Relaxed structures: Im-3m Na(100) on Pmmn Cu3Ge(001)

5 cells of Na(100) on 4 of Cu3Ge(001), with [001] along [100]; the film is strained by −0.2% and −0.6% in the plane and +1.0% along its normal. The learned potential PET-MAD placed the film on the substrate, for up to three pairs of terminations. DFT then relaxed up to 6 Å on each side of the interface, with the rest of the substrate held and the rest of the film rigid, and the same atoms of each slab alone.

The interface (Cu72Ge24Na30), relaxed in r2SCAN+rVV10:
126
Lattice="4.1576 0 0 0 20.8727 0 0 0 38.4" pbc="T T F"
Ge 2.078 0.001 7.209
Ge 2.078 5.219 7.209
Ge 2.078 10.437 7.209
Ge 2.078 15.655 7.209
Cu 2.078 2.61 7.306
Cu 2.078 7.828 7.306
Cu 2.078 13.046 7.306
Cu 2.078 18.265 7.306
Cu 0 1.285 7.89
Cu 0 3.938 7.892
Cu 0 6.503 7.89
Cu 0 9.156 7.892
Cu 0 11.721 7.89
Cu 0 14.374 7.892
Cu 0 16.939 7.89
Cu 0 19.593 7.892
Cu 2.078 1.285 9.441
Cu 2.078 3.937 9.441
Cu 2.078 6.503 9.441
Cu 2.078 9.155 9.441
Cu 2.078 11.721 9.441
Cu 2.078 14.373 9.441
Cu 2.078 16.939 9.441
Cu 2.078 19.591 9.441
Cu 4.156 0.004 10.144
Ge 0.001 2.612 10.101
Cu 4.156 5.222 10.144
Ge 0.001 7.83 10.101
Cu 4.156 10.44 10.144
Ge 0.001 13.048 10.101
Cu 4.156 15.658 10.144
Ge 0.001 18.266 10.101
Cu 2.079 2.609 11.619
Cu 2.079 7.827 11.619
Cu 2.079 13.045 11.619
Cu 2.079 18.264 11.619
Ge 2.08 -0.001 11.699
Ge 2.08 5.217 11.699
Ge 2.08 10.435 11.699
Ge 2.08 15.654 11.699
Cu 0 1.298 12.373
Cu 0 3.92 12.373
Cu 0 6.516 12.373
Cu 0 9.138 12.373
Cu 0 11.734 12.373
Cu 0 14.357 12.373
Cu 0 16.953 12.373
Cu 0 19.575 12.373
Cu 2.079 1.311 13.851
Cu 2.079 3.907 13.851
Cu 2.079 6.529 13.851
Cu 2.079 9.125 13.851
Cu 2.079 11.747 13.851
Cu 2.079 14.343 13.851
Cu 2.079 16.966 13.851
Cu 2.079 19.561 13.851
Cu 0 0.003 14.628
Ge 0 2.604 14.578
Cu 0 5.215 14.603
Ge 0 7.827 14.564
Cu 0 10.441 14.603
Ge 0 13.051 14.581
Cu 0 15.65 14.629
Ge 0 18.263 14.581
Cu 2.078 2.573 16.092
Cu 2.079 7.827 16.112
Cu 2.079 13.084 16.097
Cu 2.079 18.264 16.067
Ge 2.079 0.008 16.203
Ge 2.079 5.215 16.155
Ge 2.079 10.443 16.15
Ge 2.079 15.645 16.203
Cu 0 3.884 16.837
Cu 0 6.528 16.827
Cu 0 9.129 16.828
Cu 0 11.768 16.842
Cu 0 1.33 16.898
Cu 4.157 14.329 16.907
Cu 0 16.992 16.867
Cu 0 19.536 16.866
Cu 2.079 3.866 18.275
Cu 2.078 11.785 18.276
Cu 2.079 17.009 18.311
Cu 2.079 19.517 18.317
Cu 2.079 6.521 18.389
Cu 2.079 9.14 18.374
Cu 2.078 1.324 18.469
Cu 2.078 14.337 18.486
Cu 0 5.214 18.994
Ge 0 7.824 19.015
Cu 0 10.436 19.011
Cu 4.157 15.678 19.017
Cu 4.157 20.861 19.006
Ge 0 2.63 19.162
Ge 4.157 13.028 19.156
Ge 0 18.271 19.233
Na 2.079 4.252 20.963
Na 2.078 11.525 20.975
Na 2.078 16.495 20.989
Na 2.078 20.157 20.98
Na 2.079 7.941 21.098
Na 4.157 14.048 22.133
Na 0 1.734 22.171
Na 0 18.337 23.054
Na 0.001 5.907 23.155
Na 0.001 9.929 23.217
Na 2.08 3.556 24.874
Na 2.082 12.285 24.882
Na 2.081 16.055 24.854
Na 2.081 20.627 24.859
Na 2.081 7.895 25.176
Na 0.002 1.647 27.168
Na 0.002 5.822 27.168
Na 0.002 9.996 27.168
Na 0.002 14.171 27.168
Na 0.002 18.345 27.168
Na 2.072 3.724 29.265
Na 2.072 7.899 29.265
Na 2.072 12.073 29.265
Na 2.072 16.248 29.265
Na 2.072 20.422 29.265
Na 4.152 1.641 31.393
Na 4.152 5.815 31.393
Na 4.152 9.99 31.393
Na 4.152 14.164 31.393
Na 4.152 18.339 31.393

The strained slab of Im-3m Na(100) alone (Na30), relaxed in r2SCAN+rVV10:
30
Lattice="4.1576 0 0 0 20.8727 0 0 0 24" pbc="T T F"
Na 2.082 3.73 6.713
Na 2.079 7.918 6.721
Na 2.067 12.102 6.71
Na 2.078 16.262 6.721
Na 2.092 20.45 6.709
Na 0.007 1.651 8.892
Na 0 5.821 8.881
Na 4.153 10.011 8.885
Na 4.149 14.175 8.886
Na 4.156 18.352 8.882
Na 2.083 3.74 10.972
Na 2.076 7.913 10.961
Na 2.075 12.087 10.969
Na 2.076 16.264 10.963
Na 2.082 20.433 10.973
Na 0.001 1.652 13.066
Na 0.001 5.827 13.066
Na 0.001 10.001 13.066
Na 0.001 14.176 13.066
Na 0.001 18.35 13.066
Na 2.071 3.729 15.164
Na 2.071 7.904 15.164
Na 2.071 12.078 15.164
Na 2.071 16.253 15.164
Na 2.071 20.427 15.164
Na 4.151 1.646 17.291
Na 4.151 5.82 17.291
Na 4.151 9.995 17.291
Na 4.151 14.169 17.291
Na 4.151 18.344 17.291

The interface (Cu72Ge24Na30), relaxed in r2SCAN+rVV10:
126
Lattice="4.1576 0 0 0 20.8727 0 0 0 38.4" pbc="T T F"
Cu 2.078 1.308 7.276
Cu 2.078 3.91 7.275
Cu 2.078 6.526 7.276
Cu 2.078 9.129 7.275
Cu 2.078 11.744 7.276
Cu 2.078 14.347 7.275
Cu 2.078 16.962 7.276
Cu 2.078 19.565 7.275
Ge 4.157 2.611 7.629
Ge 4.157 7.829 7.629
Ge 4.157 13.047 7.629
Ge 4.157 18.265 7.629
Cu 0.001 0.002 7.79
Cu 0.001 5.22 7.79
Cu 0.001 10.438 7.79
Cu 0.001 15.656 7.79
Ge 2.078 0 9.417
Cu 2.076 2.61 9.426
Ge 2.078 5.218 9.417
Cu 2.076 7.828 9.426
Ge 2.078 10.436 9.417
Cu 2.076 13.046 9.426
Ge 2.078 15.654 9.417
Cu 2.076 18.264 9.426
Cu 4.156 1.315 10.04
Cu 4.154 3.904 10.039
Cu 4.156 6.533 10.04
Cu 4.154 9.122 10.039
Cu 4.156 11.751 10.04
Cu 4.154 14.34 10.039
Cu 4.156 16.969 10.04
Cu 4.154 19.558 10.039
Cu 2.078 1.303 11.588
Cu 2.077 3.916 11.586
Cu 2.078 6.521 11.588
Cu 2.077 9.134 11.586
Cu 2.078 11.739 11.588
Cu 2.077 14.352 11.586
Cu 2.078 16.957 11.588
Cu 2.077 19.57 11.586
Cu 0 0 12.298
Ge 0 2.609 12.255
Cu 0 5.218 12.298
Ge 0 7.827 12.255
Cu 0 10.436 12.298
Ge 0 13.045 12.255
Cu 0 15.654 12.298
Ge 0 18.264 12.255
Ge 2.079 0 13.825
Cu 2.079 2.609 13.783
Ge 2.079 5.218 13.825
Cu 2.079 7.827 13.783
Ge 2.079 10.436 13.825
Cu 2.079 13.045 13.783
Ge 2.079 15.654 13.825
Cu 2.079 18.264 13.783
Cu 0.001 1.296 14.54
Cu 0 3.922 14.539
Cu 0.001 6.52 14.525
Cu 0 9.151 14.54
Cu 0 11.73 14.54
Cu 0 14.361 14.541
Cu 0.001 16.941 14.54
Cu 0 19.572 14.525
Cu 2.08 6.517 16.029
Cu 2.077 19.574 16.028
Cu 2.078 1.309 16.069
Cu 2.079 3.909 16.067
Cu 2.079 9.161 16.053
Cu 2.078 11.726 16.056
Cu 2.08 14.363 16.056
Cu 2.08 16.928 16.055
Ge 0.002 2.61 16.733
Cu 0.001 5.235 16.738
Ge 0 7.841 16.719
Ge 4.157 13.044 16.714
Ge 0.002 18.25 16.717
Cu 4.157 20.855 16.737
Cu 4.156 10.444 16.773
Cu 0.001 15.646 16.772
Cu 2.081 7.836 18.228
Cu 2.081 13.045 18.238
Cu 2.081 18.259 18.228
Cu 2.083 2.611 18.392
Ge 2.083 5.254 18.361
Ge 2.08 20.836 18.365
Ge 2.081 10.443 18.586
Ge 2.08 15.654 18.584
Cu 0.006 1.302 18.93
Cu 0.004 3.915 18.935
Cu 0.002 6.532 19.013
Cu 0.003 9.123 18.975
Cu 0.002 11.759 18.985
Cu 0.001 14.331 18.983
Cu 0.003 16.97 18.973
Cu 0.003 19.559 19.013
Na 2.082 7.966 20.912
Na 2.082 13.042 20.934
Na 2.086 18.125 20.911
Na 2.085 0.91 21.068
Na 2.079 4.355 21.075
Na 0.004 10.539 21.835
Na 0.012 15.557 21.824
Na 0.003 6.537 23.12
Na 0.006 19.6 23.086
Na 0.005 2.63 23.273
Na 2.095 13.06 24.585
Na 2.086 9.068 24.777
Na 2.087 17.061 24.768
Na 2.088 0.531 25.19
Na 2.087 4.705 25.201
Na 0.008 2.622 27.118
Na 0.008 6.796 27.118
Na 0.008 10.971 27.118
Na 0.008 15.145 27.118
Na 0.008 19.32 27.118
Na 2.078 0.524 29.216
Na 2.078 4.699 29.216
Na 2.078 8.873 29.216
Na 2.078 13.048 29.216
Na 2.078 17.222 29.216
Na 0.001 2.615 31.343
Na 0.001 6.79 31.343
Na 0.001 10.964 31.343
Na 0.001 15.139 31.343
Na 0.001 19.313 31.343
